Relaxed structures from a DFT study of these cases:
- Fe on Ga's site with added H near the interface of amorphous SiO2 on amorphous InGaZnO4 (model 2)
- Fe on Ga's site near the interface of amorphous SiO2 on amorphous InGaZnO4 (model 2)

They can include metastable forms and reference structures, such as a clean host or a free molecule. Learned potentials proposed many of the starting structures, and made any amorphous part.

A periodic cell (FeGa19In20O150Si35Zn20, net moment 3 μB), relaxed in r2SCAN:
245
Lattice="11 0 0 0 11 0 0 0 26.7144" pbc="T T T"
In 8.399 5.784 0.119
In 10.983 9.018 0.087
Zn 9.028 1.138 0.242
O 6.99 1.441 0.151
O 3.506 9.039 0.155
O 7.247 3.942 0.549
Zn 10.718 3.501 0.609
O 6.701 6.906 0.766
O 6.79 9.48 0.927
Zn 5.903 0.18 1.006
O 9.735 10.527 1.016
Ga 2.541 10.505 1.112
Zn 2.65 7.548 1.254
O 9.714 7.789 1.311
Zn 2.345 2.535 1.704
O 3.948 6.234 1.711
O 4.231 0.022 1.803
O 9.542 2.392 1.8
O 1.437 9.162 1.831
O 1.019 4.059 1.995
O 9.074 5.309 2.117
O 1.625 0.835 2.163
In 8.469 9.203 2.298
Zn 10.686 6.556 2.397
Zn 10.563 0.7 2.459
In 7.882 3.409 2.594
In 5.708 6.642 2.617
O 3.538 3.311 2.924
O 1.475 6.823 2.964
In 2.825 5.222 3.196
O 6.605 1.946 3.356
O 7.454 7.603 3.495
Ga 4.562 10.223 3.466
O 6.731 5.036 3.645
O 8.941 10.779 3.573
Ga 1.636 8.573 3.662
O 3.533 8.723 3.734
In 0.041 3.587 3.759
O 6.361 10.135 3.774
Ga 8.476 5.941 3.867
Zn 4.807 2.363 3.974
Zn 1.923 0.809 4.267
O 0.162 1.621 4.25
Ga 7.357 0.619 4.446
O 9.14 4.034 4.402
O 3.867 0.596 4.488
O 4.414 6.23 4.457
O 10.046 6.714 4.454
O 0.924 9.996 4.643
O 1.518 4.615 5.038
Zn 10.108 0.092 5.168
Zn 6.849 8.628 5.152
Ga 5.72 5.099 5.345
O 4.535 3.616 5.538
Ga 3.702 7.662 5.514
O 1.785 7.764 5.591
O 8.629 1.302 5.67
O 5.005 8.962 6.012
Ga 2.741 3.588 6.077
O 8.265 9.507 6.142
O 6.183 0.886 6.21
In 0.212 6.332 6.159
O 6.604 6.657 6.197
O 2.374 1.76 6.267
O 7.085 4.167 6.338
In 9.054 3.208 6.414
In 4.304 0.045 6.512
Ga 1.082 9.469 6.493
O 10.996 10.966 6.957
O 3.942 6.641 7.131
Zn 6.176 2.617 7.163
O 9.537 5.271 7.152
Zn 7.871 0.331 7.306
O 2.681 9.929 7.302
Ga 0.926 1.467 7.434
Ga 7.678 5.672 7.393
O 10.859 2.957 7.463
O 10.836 8.309 7.455
Zn 5.553 7.699 7.552
Ga 9 8.744 7.607
O 2.548 4.062 7.831
O 7.979 2.235 8.132
O 1.049 6.144 8.23
O 5.151 3.566 8.424
Ga 2.921 5.821 8.386
O 8.126 7.315 8.397
O 4.501 0.698 8.623
Zn 3.419 2.523 8.738
Zn 0.066 4.476 8.666
O 8.372 10.069 8.802
O 1.747 1.46 9.103
O 5.413 8.774 9.069
O 7.2 5.055 9.159
In 3.538 9.745 9.199
Ga 0.661 7.834 9.255
O 2.583 7.844 9.621
Ga 8.565 2.738 9.786
Fe 5.576 4.348 9.928
Ga 8.691 6.121 9.859
O 3.735 5.503 10.043
O 0.527 9.617 10.02
Zn 9.849 10.594 9.985
O 9.949 1.54 10.133
O 9.539 4.376 10.169
O 10.289 7.112 10.237
In 7.051 8.929 10.306
Ga 0.682 2.052 10.461
In 5.156 1.174 10.616
O 4.14 2.977 10.656
O 1.127 3.856 10.752
O 7.299 2.131 11.045
O 3.536 10.695 11.098
Ga 3.604 7.12 11.167
O 7.867 7.13 11.19
Ga 2.894 4.174 11.419
O 6.132 10.532 11.428
O 8.775 9.761 11.51
O 5.895 4.786 11.706
In 1.563 10.156 11.748
Zn 10.66 4.715 11.888
O 5.242 7.838 11.866
O 0.914 1.141 12.025
In 9.661 7.966 12.248
O 2.689 8.383 12.33
In 7.721 0.432 12.397
O 2.876 5.832 12.378
Zn 6.878 3.4 12.624
O 10.787 6.338 12.848
In 6.666 6.418 12.766
In 4.404 9.621 12.827
O 2.778 3.4 13.16
Zn 1.455 7.103 13.257
O 0.292 9.12 13.318
O 6.168 1.807 13.421
O 8.091 4.712 13.477
O 10.411 3.512 13.57
O 9.018 0.782 13.85
In 1.098 2.189 13.757
O 8.161 7.578 13.821
O 2.405 10.612 13.805
In 3.436 5.034 14.254
O 5.556 10.479 14.272
O 5.287 6.183 14.424
Si 9.213 4.117 14.525
Si 1.132 9.916 14.499
Si 5.608 1.018 14.741
Si 9.533 0.021 15.148
O 0.171 0.106 15.061
O 2.168 6.483 15.13
O 4.157 1.597 15.199
Si 8.171 8.132 15.34
O 8.946 9.534 15.286
O 8.363 3.045 15.404
O 1.704 2.696 15.593
O 4.037 8.229 15.576
O 9.851 5.066 15.706
Si 5.31 7.228 15.696
O 1.473 8.935 15.732
O 6.607 8.149 15.786
O 6.589 1.244 16.025
Si 3.182 2.477 16.111
Si 2.538 7.774 16.054
O 3.928 4.019 16.167
O 9.155 0.789 16.511
Si 7.996 1.905 16.479
O 8.898 7.289 16.497
Si 9.408 5.869 17.048
O 5.112 6.262 16.983
Si 4.669 4.786 17.447
O 3.094 1.944 17.613
O 2.583 7.558 17.64
O 5.922 3.926 17.902
O 8.235 5.114 17.875
O 7.992 2.477 17.99
O 10.566 6.174 18.142
O 0.719 0.788 18.403
Si 7.42 3.881 18.52
O 3.625 4.853 18.652
Si 1.989 1.776 18.771
Si 2.582 7.931 19.213
O 1.382 3.192 19.253
O 9.863 9.772 19.266
O 3.001 9.463 19.492
Si 10.841 0.056 19.569
Si 10.854 6.552 19.701
O 1.124 7.543 19.768
O 2.89 1.094 19.935
O 3.637 7.043 20.04
O 7.402 3.918 20.133
Si 3.789 5.45 20.16
O 9.907 1.136 20.359
O 9.682 7.421 20.431
O 0.124 5.154 20.499
Si 2.56 10.631 20.533
Si 9.285 8.984 20.611
O 0.961 10.534 20.633
Si 1.248 3.99 20.658
O 5.251 5.226 20.733
O 2.648 4.725 21.035
O 7.694 9.042 20.978
Si 6.5 4.452 21.376
Si 9.384 0.586 21.802
O 0.97 2.863 21.785
O 9.82 9.976 21.841
O 7.762 0.532 21.903
O 3.197 10.546 21.986
O 5.889 3.229 22.24
Si 7.233 10.006 22.233
O 7.32 5.48 22.282
O 5.641 9.869 22.323
O 10.029 1.514 22.951
Si 4.404 10.617 23.034
Si 0.453 2.262 23.186
O 4.908 1.098 23.423
O 9.606 4.984 23.414
O 8.808 7.403 23.387
Si 8.249 5.879 23.543
Si 5.331 2.635 23.618
O 7.836 9.731 23.722
O 1.378 1.211 24.028
O 3.97 3.369 24.178
O 0.466 3.479 24.234
O 0.93 6.005 24.293
Si 8.861 8.665 24.403
O 3.877 9.905 24.375
Si 10.767 4.892 24.509
O 6.484 2.84 24.753
O 3.208 7.345 24.813
O 10.299 9.17 24.861
O 7.553 5.639 24.951
Si 2.049 6.37 25.404
Si 3.99 8.656 25.383
O 5.573 8.324 25.472
Si 1.208 1.257 25.656
Si 3.471 3.519 25.71
O 8.149 8.186 25.81
O 2.756 4.953 25.914
O 10.223 4.904 26.058
O 10.788 1.82 26.199
O 2.388 2.354 26.241
O 1.534 10.801 26.269
Si 6.38 2.907 26.375
O 1.295 7.139 26.61
Si 6.728 8.25 26.57
O 4.77 3.171 26.661

A periodic cell (FeGa19In20O150Si35Zn20, net moment 1 μB), relaxed in r2SCAN:
245
Lattice="11 0 0 0 11 0 0 0 26.7144" pbc="T T T"
O 6.981 1.438 0.149
In 8.399 5.777 0.109
In 10.979 9.015 0.077
Zn 9.019 1.136 0.236
O 3.507 9.039 0.151
O 7.242 3.939 0.542
Zn 10.714 3.495 0.614
O 6.706 6.902 0.753
O 6.787 9.476 0.912
Zn 5.896 0.172 1.001
O 9.73 10.524 1.005
Ga 2.532 10.504 1.107
Zn 2.648 7.55 1.246
O 9.71 7.783 1.298
Zn 2.341 2.533 1.714
O 3.947 6.23 1.692
O 4.219 0.031 1.794
O 9.532 2.386 1.792
O 1.426 9.162 1.82
O 1.011 4.058 2.006
O 9.069 5.304 2.11
O 1.614 0.833 2.159
In 8.466 9.204 2.281
Zn 10.686 6.541 2.371
Zn 10.553 0.702 2.453
In 7.881 3.408 2.589
In 5.71 6.637 2.598
O 3.525 3.311 2.946
O 1.47 6.819 2.941
In 2.824 5.227 3.184
O 6.594 1.957 3.352
O 7.454 7.606 3.48
Ga 4.551 10.231 3.456
O 6.735 5.037 3.641
Ga 1.607 8.572 3.65
O 8.929 10.78 3.56
O 3.51 8.736 3.72
O 6.351 10.142 3.743
In 0.048 3.596 3.782
Ga 8.476 5.948 3.857
Zn 4.803 2.367 3.988
O 0.158 1.627 4.249
Zn 1.91 0.811 4.263
Ga 7.345 0.623 4.435
O 9.136 4.042 4.406
O 4.417 6.236 4.423
O 10.05 6.708 4.441
O 3.848 0.6 4.482
O 0.892 10.001 4.627
O 1.528 4.624 5.06
Zn 6.856 8.64 5.131
Zn 10.095 0.094 5.157
Ga 5.717 5.118 5.329
Ga 3.69 7.687 5.47
O 1.759 7.762 5.549
O 8.625 1.315 5.646
O 4.56 3.615 5.569
O 5.015 8.972 5.974
Ga 2.757 3.61 6.109
In 0.216 6.322 6.139
O 8.272 9.512 6.133
O 6.182 0.873 6.185
O 6.612 6.666 6.173
O 2.37 1.788 6.288
In 9.045 3.215 6.41
O 7.048 4.172 6.374
In 4.289 0.02 6.491
Ga 1.052 9.463 6.475
O 10.985 10.976 6.954
Zn 6.162 2.609 7.128
O 3.936 6.668 7.051
O 9.504 5.277 7.16
Zn 7.882 0.334 7.285
O 2.661 9.863 7.258
Ga 0.909 1.48 7.43
O 10.89 3.005 7.424
Ga 7.646 5.686 7.406
O 10.82 8.299 7.449
Zn 5.542 7.706 7.523
Ga 8.983 8.747 7.61
O 2.765 4.119 7.862
O 8.048 2.223 8.113
O 1.042 6.096 8.191
Ga 2.952 5.931 8.388
O 8.105 7.325 8.399
O 4.399 0.567 8.553
Zn 10.944 4.523 8.642
Zn 3.367 2.525 8.791
O 5.374 3.001 8.794
O 8.349 10.069 8.803
O 1.697 1.494 9.118
O 5.38 8.716 9.079
O 7.101 5.111 9.17
Ga 0.629 7.805 9.235
In 3.504 9.695 9.174
O 2.546 7.752 9.553
Ga 8.555 2.72 9.789
O 4.098 5.703 9.866
Ga 8.638 6.125 9.86
Fe 5.512 4.384 10.029
O 0.49 9.583 10.029
Zn 9.808 10.57 10.013
O 9.92 1.517 10.188
O 9.496 4.374 10.158
O 10.27 7.075 10.221
In 5.263 1.3 10.347
In 7 8.927 10.33
Ga 0.646 2.036 10.508
O 4.032 3.035 10.756
O 1.075 3.832 10.846
O 3.501 10.699 11.035
O 7.279 2.203 11.062
Ga 3.721 7.101 11.124
O 7.872 7.128 11.213
O 6.098 10.643 11.31
O 8.717 9.756 11.534
Ga 2.776 4.02 11.621
In 1.571 10.155 11.719
O 5.819 4.816 11.846
Zn 10.598 4.712 11.912
O 5.314 7.911 11.869
O 0.941 1.145 12.075
In 9.662 7.968 12.242
O 2.731 8.34 12.241
O 2.947 5.769 12.278
In 7.639 0.446 12.422
Zn 6.869 3.441 12.673
In 4.404 9.702 12.739
O 10.805 6.343 12.838
In 6.687 6.454 12.807
Zn 1.494 7.1 13.164
O 0.327 9.099 13.288
O 2.681 3.419 13.367
O 6.217 1.855 13.492
O 8.101 4.754 13.507
O 10.373 3.501 13.605
O 9.006 0.756 13.832
O 2.458 10.544 13.783
In 1.002 2.149 13.86
O 8.182 7.608 13.852
O 5.614 10.499 14.193
In 3.501 5.1 14.254
O 5.293 6.268 14.448
Si 1.16 9.896 14.471
Si 9.191 4.125 14.562
Si 5.639 1.012 14.762
O 0.193 0.113 14.984
Si 9.551 0.025 15.131
O 2.205 6.541 15.069
O 4.186 1.569 15.236
O 8.993 9.537 15.339
O 8.311 3.061 15.42
Si 8.192 8.147 15.375
O 1.675 2.546 15.702
O 9.857 5.05 15.742
Si 5.32 7.282 15.746
O 4.049 8.283 15.659
O 1.461 8.955 15.742
O 6.629 8.187 15.833
O 6.626 1.17 16.054
Si 3.192 2.452 16.133
Si 2.537 7.799 16.055
O 3.91 4.021 16.155
O 9.222 0.833 16.484
Si 8.009 1.893 16.489
O 8.902 7.279 16.522
O 5.115 6.262 16.993
Si 9.413 5.862 17.078
Si 4.67 4.777 17.437
O 2.531 7.528 17.634
O 3.171 1.973 17.662
O 5.932 3.913 17.869
O 8.242 5.103 17.903
O 8 2.459 18.002
O 10.575 6.169 18.164
O 0.758 0.793 18.405
Si 7.416 3.863 18.521
O 3.64 4.841 18.653
Si 2.028 1.783 18.783
Si 2.574 7.925 19.203
O 1.403 3.193 19.264
O 9.881 9.78 19.255
O 2.991 9.462 19.462
Si 10.863 0.063 19.561
Si 10.86 6.549 19.721
O 1.133 7.535 19.797
O 2.908 1.09 19.959
O 3.652 7.051 20.011
O 7.381 3.892 20.132
Si 3.799 5.459 20.153
O 9.925 1.143 20.347
O 9.687 7.429 20.434
O 0.125 5.149 20.516
Si 2.567 10.618 20.527
Si 9.296 8.995 20.6
O 0.969 10.531 20.634
Si 1.262 3.995 20.665
O 5.258 5.242 20.734
O 2.656 4.746 21.035
O 7.704 9.057 20.961
Si 6.494 4.449 21.375
Si 9.396 0.595 21.79
O 0.994 2.866 21.792
O 9.828 9.984 21.832
O 7.773 0.543 21.893
O 3.203 10.497 21.978
O 5.87 3.237 22.243
Si 7.245 10.016 22.221
O 7.332 5.469 22.272
O 5.654 9.875 22.318
O 10.039 1.522 22.941
Si 4.407 10.608 23.026
Si 0.464 2.263 23.186
O 4.887 1.1 23.402
O 9.61 4.979 23.414
O 8.807 7.4 23.376
Si 8.253 5.875 23.536
Si 5.313 2.632 23.616
O 7.848 9.735 23.709
O 1.382 1.21 24.03
O 3.955 3.365 24.182
O 0.472 3.477 24.238
O 0.929 6.004 24.288
Si 8.865 8.664 24.39
O 3.887 9.907 24.375
Si 10.77 4.889 24.51
O 6.468 2.831 24.751
O 3.204 7.346 24.808
O 10.305 9.163 24.849
O 7.553 5.636 24.942
Si 2.046 6.37 25.4
Si 3.99 8.653 25.379
O 5.571 8.312 25.462
Si 1.204 1.257 25.657
Si 3.462 3.519 25.715
O 8.15 8.188 25.796
O 2.75 4.954 25.915
O 10.226 4.9 26.059
O 10.782 1.818 26.197
O 2.379 2.355 26.25
O 1.529 10.799 26.265
Si 6.371 2.903 26.373
O 1.291 7.14 26.604
Si 6.729 8.246 26.556
O 4.762 3.171 26.665

A periodic cell (FeGa19In20O150Si35Zn20, net moment 5 μB), relaxed in r2SCAN:
245
Lattice="11 0 0 0 11 0 0 0 26.7144" pbc="T T T"
In 8.398 5.781 0.095
In 10.99 9.028 0.07
Zn 9.024 1.152 0.237
O 6.985 1.444 0.155
O 3.519 9.048 0.154
O 7.246 3.947 0.537
Zn 10.723 3.51 0.616
O 6.707 6.907 0.745
O 6.797 9.483 0.908
Zn 5.899 0.175 1
O 9.742 10.54 0.997
Ga 2.541 10.515 1.11
Zn 2.658 7.558 1.243
O 9.725 7.802 1.296
Zn 2.35 2.544 1.725
O 3.955 6.237 1.691
O 4.225 0.043 1.798
O 9.536 2.402 1.79
O 1.436 9.171 1.816
O 1.016 4.068 2.014
O 9.074 5.321 2.097
O 1.621 0.844 2.161
In 8.484 9.224 2.272
Zn 10.699 6.554 2.359
Zn 10.56 0.721 2.451
In 7.889 3.429 2.587
In 5.717 6.656 2.594
O 1.482 6.828 2.94
O 3.53 3.322 2.961
In 2.833 5.239 3.188
O 6.596 1.989 3.357
O 7.464 7.634 3.461
Ga 4.556 10.254 3.466
O 8.93 10.813 3.543
O 6.745 5.06 3.641
Ga 1.619 8.583 3.642
O 3.524 8.749 3.711
In 0.054 3.606 3.792
Ga 8.485 5.976 3.839
O 6.357 10.178 3.753
Zn 4.811 2.387 4.012
Zn 1.911 0.825 4.268
O 0.155 1.635 4.25
Ga 7.351 0.658 4.433
O 9.14 4.064 4.403
O 4.43 6.251 4.419
O 10.061 6.733 4.425
O 3.852 0.62 4.49
O 0.904 10.009 4.618
O 1.537 4.636 5.072
Zn 6.875 8.673 5.118
Zn 10.078 0.094 5.152
Ga 5.725 5.137 5.329
Ga 3.708 7.709 5.459
O 1.78 7.773 5.543
O 8.624 1.343 5.648
O 4.565 3.635 5.592
O 5.023 9.004 5.966
Ga 2.76 3.613 6.125
In 0.239 6.33 6.119
O 6.639 6.723 6.13
O 8.298 9.565 6.1
O 6.171 0.943 6.217
O 2.356 1.796 6.281
In 9.033 3.242 6.411
O 7.041 4.218 6.399
In 4.293 0.062 6.507
Ga 1.073 9.478 6.462
O 10.975 10.972 6.934
O 3.961 6.673 7.036
O 9.547 5.306 7.12
Zn 6.144 2.672 7.223
Zn 7.857 0.385 7.289
Ga 7.728 5.783 7.326
O 2.677 9.877 7.253
Ga 0.884 1.483 7.415
O 10.883 3.019 7.416
O 10.852 8.318 7.441
Zn 5.559 7.738 7.496
Ga 9.031 8.832 7.581
O 2.791 4.112 7.885
O 8.039 2.268 8.127
O 1.051 6.098 8.182
Ga 2.949 5.947 8.36
O 8.182 7.396 8.36
O 4.4 0.6 8.577
Zn 10.982 4.509 8.664
Zn 3.332 2.502 8.848
O 8.355 10.122 8.786
O 5.399 3.029 8.947
O 1.656 1.442 9.093
O 7.181 5.227 9.072
O 5.4 8.726 9.06
Ga 0.642 7.824 9.223
In 3.522 9.707 9.168
O 2.549 7.766 9.546
Ga 8.579 2.707 9.809
O 4.111 5.747 9.826
Ga 8.7 6.173 9.819
Fe 5.621 4.602 9.94
O 0.481 9.583 10.03
Zn 9.814 10.579 10.016
O 9.485 4.385 10.15
O 9.938 1.513 10.183
O 10.313 7.072 10.235
In 7.018 8.943 10.302
In 5.262 1.326 10.405
Ga 0.672 2.003 10.517
O 3.732 2.699 10.818
O 1.038 3.817 10.839
O 7.328 2.172 11.099
Ga 3.677 7.093 11.128
O 3.487 10.608 11.053
O 7.869 7.12 11.185
O 6.09 10.627 11.311
O 8.718 9.742 11.522
Ga 2.739 3.929 11.652
In 1.559 10.124 11.729
O 5.876 4.749 11.802
Zn 10.574 4.682 11.914
O 5.289 7.87 11.866
O 0.914 1.112 12.094
O 2.965 5.7 12.247
In 9.653 7.954 12.245
O 2.695 8.281 12.275
In 7.633 0.413 12.43
Zn 6.914 3.398 12.694
In 6.681 6.428 12.786
In 4.391 9.656 12.752
O 10.771 6.309 12.853
Zn 1.462 7.047 13.171
O 0.296 9.077 13.292
O 2.622 3.412 13.421
O 6.193 1.831 13.49
O 8.093 4.745 13.527
O 10.352 3.471 13.611
O 8.99 0.73 13.846
O 8.16 7.598 13.836
O 2.441 10.503 13.792
In 0.968 2.11 13.885
O 5.601 10.471 14.196
In 3.48 5.083 14.258
O 5.283 6.235 14.427
Si 1.137 9.863 14.476
Si 9.184 4.106 14.576
Si 5.62 0.987 14.762
O 0.175 0.081 14.997
O 2.179 6.507 15.077
Si 9.533 10.997 15.144
O 4.167 1.54 15.238
O 8.975 9.508 15.348
O 8.298 3.04 15.428
Si 8.17 8.121 15.366
O 4.027 8.25 15.629
O 1.649 2.487 15.731
Si 5.302 7.252 15.724
O 1.434 8.918 15.745
O 9.861 5.021 15.756
O 6.606 8.162 15.818
O 6.609 1.149 16.052
Si 3.175 2.422 16.137
Si 2.52 7.772 16.051
O 3.89 3.994 16.155
O 9.203 0.807 16.494
Si 7.992 1.87 16.494
O 8.872 7.242 16.507
O 5.096 6.236 16.972
Si 9.404 5.841 17.082
Si 4.655 4.754 17.432
O 2.537 7.516 17.632
O 3.177 1.96 17.673
O 5.923 3.899 17.864
O 8.241 5.077 17.91
O 7.98 2.433 18.006
O 10.563 6.172 18.163
O 0.757 0.784 18.409
Si 7.405 3.842 18.522
O 3.634 4.831 18.654
Si 2.027 1.775 18.787
Si 2.573 7.919 19.2
O 1.401 3.187 19.263
O 9.875 9.776 19.26
O 2.99 9.456 19.459
Si 10.861 0.056 19.565
Si 10.855 6.547 19.721
O 1.129 7.532 19.79
O 2.9 1.084 19.968
O 3.65 7.044 20.009
O 7.37 3.875 20.132
Si 3.797 5.452 20.151
O 9.929 1.139 20.353
O 9.686 7.426 20.44
O 0.124 5.146 20.511
Si 2.564 10.608 20.529
Si 9.294 8.992 20.607
O 0.967 10.516 20.634
Si 1.26 3.991 20.663
O 5.257 5.24 20.732
O 2.654 4.742 21.035
O 7.701 9.056 20.967
Si 6.493 4.447 21.374
Si 9.398 0.594 21.796
O 0.991 2.864 21.791
O 9.827 9.982 21.838
O 7.775 0.544 21.896
O 3.201 10.486 21.979
O 5.868 3.241 22.249
Si 7.245 10.018 22.226
O 7.341 5.469 22.26
O 5.655 9.879 22.323
O 10.042 1.52 22.947
Si 4.404 10.611 23.027
Si 0.466 2.265 23.189
O 4.878 1.105 23.398
O 9.619 4.987 23.408
O 8.809 7.405 23.37
Si 8.258 5.878 23.525
Si 5.31 2.635 23.619
O 7.849 9.738 23.714
O 1.387 1.216 24.034
O 3.956 3.371 24.187
O 0.476 3.483 24.236
O 0.938 6.01 24.287
Si 8.871 8.666 24.387
O 3.886 9.914 24.378
Si 10.777 4.896 24.506
O 6.466 2.827 24.753
O 3.214 7.351 24.811
O 10.311 9.165 24.843
O 7.553 5.635 24.929
Si 2.053 6.377 25.401
Si 3.997 8.661 25.381
O 5.58 8.325 25.457
Si 1.209 1.266 25.661
Si 3.465 3.526 25.72
O 8.158 8.184 25.794
O 2.753 4.961 25.92
O 10.231 4.909 26.055
O 10.788 1.83 26.199
O 2.384 2.363 26.255
O 1.536 10.807 26.267
Si 6.373 2.907 26.375
O 1.298 7.149 26.603
Si 6.737 8.253 26.552
O 4.766 3.179 26.67

A periodic cell (FeGa19In20O150Si35Zn20, charge +3), relaxed in r2SCAN:
245
Lattice="11 0 0 0 11 0 0 0 26.7144" pbc="T T T"
In 8.374 5.747 0.042
In 0.016 9.05 0.08
Zn 9.033 1.189 0.235
O 6.998 1.449 0.198
O 3.55 9.055 0.181
O 7.258 3.937 0.549
Zn 10.756 3.535 0.597
O 6.712 6.88 0.748
Zn 5.876 0.126 0.899
O 6.807 9.46 0.913
O 9.746 10.582 1.042
Ga 2.572 10.521 1.113
Zn 2.677 7.571 1.241
O 9.772 7.88 1.36
Zn 2.381 2.555 1.689
O 3.948 6.23 1.703
O 4.249 0.069 1.81
O 9.593 2.44 1.842
O 1.469 9.187 1.84
O 1.052 4.093 2.015
O 9.093 5.358 2.09
O 1.64 0.857 2.191
Zn 10.727 6.564 2.328
In 8.477 9.245 2.287
Zn 10.587 0.739 2.461
In 7.91 3.455 2.583
In 5.724 6.652 2.58
O 1.486 6.843 2.981
O 3.462 3.279 3.07
In 2.819 5.231 3.174
O 6.641 2.045 3.443
O 7.463 7.653 3.459
Ga 4.593 10.266 3.466
Ga 1.647 8.604 3.648
O 8.985 10.845 3.567
O 6.769 5.078 3.654
O 3.561 8.755 3.718
In 0.052 3.589 3.753
Ga 8.506 6.014 3.817
O 6.398 10.2 3.779
Zn 4.832 2.381 4.011
Zn 1.952 0.841 4.255
O 0.185 1.631 4.292
Ga 7.39 0.674 4.439
O 9.165 4.066 4.422
O 4.435 6.231 4.421
O 3.88 0.615 4.516
O 10.062 6.752 4.463
O 0.946 10.02 4.655
O 1.545 4.622 5.107
Zn 6.891 8.683 5.118
Zn 10.118 0.073 5.179
Ga 5.744 5.161 5.322
Ga 3.743 7.708 5.437
O 1.825 7.787 5.583
O 8.65 1.307 5.711
O 4.628 3.61 5.665
O 5.024 9.024 5.986
Ga 2.788 3.603 6.124
In 0.279 6.31 6.101
O 6.655 6.772 6.118
O 8.323 9.553 6.114
O 6.178 0.943 6.267
O 2.399 1.786 6.34
In 9.059 3.245 6.414
O 7.078 4.274 6.423
In 4.302 0.073 6.54
Ga 1.127 9.461 6.489
O 4.01 6.654 7.026
O 10.995 10.942 6.956
Zn 6.122 2.711 7.127
O 9.578 5.29 7.158
Ga 7.79 5.851 7.249
Zn 7.84 0.361 7.323
O 2.703 9.921 7.344
Ga 0.895 1.458 7.431
O 10.864 2.971 7.482
Zn 5.562 7.768 7.499
O 10.903 8.301 7.469
Ga 9.094 8.826 7.574
O 2.827 4.083 7.912
O 7.929 2.3 8.129
O 1.09 6.077 8.185
Ga 2.981 5.93 8.319
O 8.248 7.362 8.365
O 4.469 0.74 8.675
Zn 0.03 4.479 8.693
Zn 3.324 2.438 8.839
O 8.398 10.094 8.791
O 5.427 3.355 8.896
O 1.66 1.399 9.121
O 7.037 5.364 9.063
O 5.434 8.783 9.054
Ga 0.698 7.784 9.233
In 3.555 9.723 9.222
O 2.643 7.657 9.576
Ga 8.536 2.651 9.813
Fe 5.668 4.69 9.833
O 4.288 5.732 9.761
Ga 8.768 6.186 9.824
O 0.587 9.556 10.022
Zn 9.88 10.524 10.015
O 9.908 1.475 10.147
O 9.398 4.377 10.132
O 10.366 7.059 10.254
In 7.071 8.944 10.286
Ga 0.626 1.977 10.502
In 5.119 1.183 10.7
O 3.806 2.776 10.754
O 0.997 3.809 10.752
O 7.274 2.09 11.08
O 3.53 10.587 11.129
Ga 3.676 7.082 11.173
O 7.876 7.107 11.162
O 6.118 10.506 11.399
O 6.022 4.704 11.5
O 8.778 9.718 11.512
Ga 2.678 3.887 11.619
In 1.561 10.127 11.777
Zn 10.554 4.666 11.896
O 5.277 7.809 11.899
O 0.906 1.117 12.086
O 3.044 5.628 12.183
In 9.668 7.937 12.271
O 2.679 8.251 12.301
In 7.645 0.337 12.465
Zn 6.944 3.319 12.64
O 10.781 6.281 12.837
In 6.701 6.428 12.784
In 4.352 9.539 12.913
Zn 1.422 7.073 13.245
O 0.294 9.048 13.312
O 6.04 1.825 13.39
O 2.511 3.389 13.366
O 8.006 4.733 13.43
O 10.28 3.504 13.569
O 9.027 0.805 13.797
O 8.191 7.553 13.822
O 2.417 10.474 13.809
In 0.855 2.106 13.899
O 5.594 10.482 14.219
In 3.384 5.016 14.284
O 5.255 6.123 14.349
Si 9.112 4.146 14.537
Si 1.11 9.849 14.512
Si 5.54 1.016 14.74
O 0.136 0.066 15
Si 9.486 0.03 15.121
O 2.122 6.478 15.077
O 4.075 1.531 15.203
O 8.85 9.568 15.235
O 8.228 3.065 15.348
Si 8.145 8.13 15.341
O 4.002 8.185 15.474
Si 5.268 7.169 15.642
O 1.58 2.51 15.711
O 9.743 5.098 15.693
O 6.564 8.086 15.715
O 1.42 8.894 15.76
O 6.549 1.231 15.994
Si 2.517 7.749 16.045
Si 3.096 2.395 16.149
O 3.816 3.963 16.155
O 9.139 0.846 16.45
Si 7.939 1.924 16.461
O 8.889 7.34 16.512
O 5.028 6.194 16.898
Si 9.332 5.891 17.069
Si 4.59 4.732 17.434
O 2.619 7.534 17.615
O 3.106 1.911 17.665
O 8.116 5.149 17.831
O 5.858 3.879 17.856
O 7.969 2.503 17.955
O 10.495 6.135 18.156
O 0.707 0.767 18.434
Si 7.352 3.888 18.496
O 3.582 4.848 18.654
Si 1.979 1.751 18.816
Si 2.568 7.921 19.199
O 1.375 3.176 19.272
O 9.833 9.769 19.291
O 2.974 9.455 19.469
Si 10.828 0.038 19.603
Si 10.826 6.537 19.708
O 1.097 7.526 19.702
O 2.866 1.073 19.989
O 3.613 7.039 20.036
O 7.358 3.909 20.101
Si 3.764 5.447 20.167
O 9.906 1.123 20.401
O 0.111 5.147 20.507
O 9.673 7.413 20.452
Si 9.269 8.975 20.638
Si 2.54 10.594 20.551
Si 1.236 3.984 20.67
O 5.232 5.227 20.723
O 0.942 10.489 20.657
O 7.68 9.03 21.012
O 2.634 4.721 21.05
Si 6.489 4.467 21.357
Si 9.383 0.573 21.843
O 0.958 2.865 21.806
O 9.806 9.957 21.879
O 7.761 0.525 21.959
O 3.176 10.472 22.005
O 7.355 5.508 22.212
O 5.905 3.268 22.269
Si 7.223 9.998 22.262
O 5.634 9.868 22.361
O 10.038 1.494 22.997
Si 4.386 10.621 23.037
Si 0.455 2.259 23.203
O 4.857 1.124 23.383
O 9.614 4.966 23.407
O 8.856 7.391 23.398
Si 8.263 5.874 23.488
Si 5.317 2.642 23.615
O 7.813 9.697 23.761
O 1.394 1.221 24.056
O 3.972 3.39 24.204
O 0.475 3.475 24.265
O 0.928 6.019 24.308
Si 8.872 8.657 24.406
O 3.89 9.948 24.42
Si 10.776 4.893 24.5
O 6.462 2.801 24.775
O 3.204 7.368 24.842
O 7.523 5.615 24.883
O 10.295 9.206 24.881
Si 2.047 6.383 25.415
Si 4.007 8.672 25.386
O 5.588 8.319 25.468
Si 1.217 1.274 25.672
Si 3.476 3.542 25.726
O 8.185 8.125 25.821
O 2.747 4.968 25.945
O 10.221 4.919 26.057
O 10.802 1.836 26.241
O 2.396 2.369 26.286
O 1.534 10.816 26.302
Si 6.368 2.899 26.386
O 1.295 7.154 26.634
Si 6.748 8.227 26.551
O 4.766 3.19 26.703
